Relaxed surfaces of Mg3Ir2In2 (R-3m)

Miller indices refer to the conventional cell with roughly a = 4.7 Å, c = 21.5 Å. A slab's termination, or an adsorbate's site, needn't be the most stable one. Unless it was free, the lattice is the bulk crystal's, which may come from another functional.

A (01-12) slab (16 In, 16 Ir and 24 Mg atoms), relaxed in r2SCAN:
56
Lattice="7.6083 0 0 0 9.212 0 0 0 29.2892" pbc="T T F"
Mg 7.562 0 7.522
In 6.004 2.432 7.938
In 6.004 6.78 7.938
Mg 2.801 0 8.224
Mg 2.578 4.606 8.224
Ir 1.009 2.185 8.993
Ir 1.009 7.027 8.993
Ir 5.311 0 9.115
Ir 5.079 4.606 9.166
Mg 3.556 2.304 9.813
In 0.176 4.606 9.818
Mg 3.556 6.908 9.813
In 0.497 0 10.367
Mg 6.239 2.296 10.94
Mg 6.239 6.916 10.94
In 4.498 0 11.632
In 4.432 4.606 11.716
Mg 1.396 2.492 11.818
Mg 1.396 6.72 11.818
Ir 7.255 4.606 12.519
Ir 7.132 0 12.804
Ir 3.852 2.275 12.873
Ir 3.852 6.937 12.873
Mg 2.103 0 13.475
Mg 2.056 4.606 13.714
In 6.618 2.384 13.876
In 6.618 6.828 13.876
Mg 4.841 0 14.601
Mg 4.798 4.606 14.688
In 3.022 2.222 15.413
In 3.022 6.99 15.413
Mg 7.584 0 15.575
Mg 7.537 4.606 15.814
Ir 5.788 2.331 16.416
Ir 5.788 6.881 16.416
Ir 2.508 4.606 16.486
Ir 2.385 0 16.771
Mg 0.636 2.114 17.471
Mg 0.636 7.098 17.471
In 5.207 0 17.574
In 5.141 4.606 17.657
Mg 3.401 2.31 18.349
Mg 3.401 6.902 18.349
In 1.535 4.606 18.922
In 1.856 0 19.471
Mg 6.083 2.302 19.476
Mg 6.083 6.91 19.476
Ir 4.561 0 20.123
Ir 4.329 4.606 20.174
Ir 1.023 2.421 20.297
Ir 1.023 6.791 20.297
Mg 7.062 0 21.065
Mg 6.839 4.606 21.065
In 3.636 2.174 21.351
In 3.636 7.038 21.351
Mg 2.078 4.606 21.767

A (01-12) slab (8 In, 8 Ir and 12 Mg atoms), relaxed in r2SCAN with the first 11 atoms held:
28
Lattice="4.606 0 0 0 7.6083 0 0 0 28.5202" pbc="T T F"
In 0 4.471 11.676
Mg 2.303 1.329 11.923
Ir 0 7.199 12.694
Ir 2.303 3.835 12.858
Mg 0 2.096 13.629
In 2.303 6.563 13.876
Mg 0 4.82 14.645
In 2.303 3.077 15.414
Mg 0 7.544 15.661
Ir 2.303 5.805 16.431
Ir 0 2.44 16.595
Mg 0 7.464 7.419
In 2.303 5.756 7.86
Mg 0 2.703 8.152
Ir 2.303 0.888 8.852
Ir 0 5.174 9.116
Mg 2.303 3.437 9.847
In 0 0.421 10.186
Mg 2.303 6.211 10.842
Mg 2.303 0.68 17.434
In 0 5.202 17.613
Mg 2.303 3.441 18.287
In 0 1.857 19.244
Mg 2.303 6.082 19.464
Ir 0 4.51 20.146
Ir 2.303 1.014 20.176
Mg 0 7.088 20.971
In 2.303 3.548 21.292

A (0001) slab (8 In, 8 Ir and 12 Mg atoms), relaxed in r2SCAN:
28
Lattice="4.606 0 0 0 7.9778 0 0 0 28.5969" pbc="T T F"
Mg 0 7.878 7.426
In 2.303 1.375 8.452
In 0 5.252 8.566
Ir 0 2.577 8.841
Ir 2.303 6.713 8.756
Mg 2.303 3.963 9.853
Mg 0 0.076 10.22
Mg 0 2.832 11.399
Mg 2.303 6.532 11.388
Ir 2.303 4.01 12.649
In 2.303 1.348 12.777
Ir 0 0.011 12.863
In 0 5.326 13.079
Mg 0 2.547 14.294
Mg 2.303 6.76 14.303
In 2.303 3.982 15.518
Ir 2.303 1.319 15.734
In 0 7.959 15.819
Ir 0 5.297 15.948
Mg 0 2.775 17.209
Mg 2.303 6.475 17.198
Mg 2.303 1.254 18.377
Mg 0 5.344 18.744
Ir 0 2.594 19.841
Ir 2.303 6.731 19.756
In 2.303 4.056 20.031
In 0 7.932 20.145
Mg 2.303 1.43 21.171

A (01-15) slab (8 In, 8 Ir and 12 Mg atoms), relaxed in r2SCAN with the first 10 atoms held:
28
Lattice="4.606 0 0 2.303 9.7474 0 0 0 24.9603" pbc="T T F"
Mg 2.303 4.306 11.022
In 4.606 6.211 10.98
In 4.606 2.402 11.064
Ir 2.303 1.361 11.911
Mg 2.303 9.207 11.956
Ir 4.606 4.531 13.05
Mg 2.303 6.432 13.004
Mg 4.606 1.586 13.939
In 2.303 3.49 13.897
In 4.606 9.429 13.981
Mg 4.606 1.97 7.326
Ir 2.303 0.233 7.491
In 2.302 8.822 7.875
In 2.302 5.031 8.029
Mg 4.605 6.923 8.143
Ir 4.605 4.084 8.982
Mg 2.303 2.2 9.132
Ir 2.303 7.222 10.049
Mg 4.606 9.172 10.032
Mg 4.606 6.468 14.928
Ir 2.303 8.417 14.912
Mg 4.606 3.692 15.828
Ir 2.304 1.807 15.978
Mg 4.607 8.717 16.818
In 4.607 0.861 16.931
In 2.304 6.817 17.085
Ir 4.606 5.659 17.47
Mg 2.302 3.922 17.634

A (11-20) slab (10 In, 10 Ir and 15 Mg atoms), relaxed in r2SCAN:
35
Lattice="7.6083 0 0 -2.7884 7.4746 0 0 0 23.552" pbc="T T F"
In 0.171 3.073 6.972
In 4.649 4.402 6.972
Mg 2.788 1.023 7.2
Mg 2.031 6.451 7.2
Mg 0 0 7.272
Ir 5.314 1.854 7.355
Ir -0.495 5.621 7.355
Ir 0.971 1.867 9.337
Ir 3.849 5.608 9.337
Mg 3.516 2.75 9.422
Mg 1.304 4.725 9.422
Mg -1.394 3.737 9.49
In 5.86 0.692 9.578
In -1.04 6.783 9.578
Mg 0 0 11.776
Mg 2.749 1.076 11.776
Ir 5.222 2.002 11.776
In 0.389 2.926 11.776
In 4.431 4.548 11.776
Ir -0.402 5.472 11.776
Mg 2.071 6.399 11.776
In 5.86 0.692 13.974
In -1.04 6.783 13.974
Mg 3.516 2.75 14.13
Mg -1.394 3.737 14.062
Mg 1.304 4.725 14.13
Ir 0.971 1.867 14.215
Ir 3.849 5.608 14.215
Ir 5.314 1.854 16.197
Ir -0.495 5.621 16.197
Mg 0 0 16.28
Mg 2.788 1.023 16.352
Mg 2.031 6.451 16.352
In 0.171 3.073 16.58
In 4.649 4.402 16.58
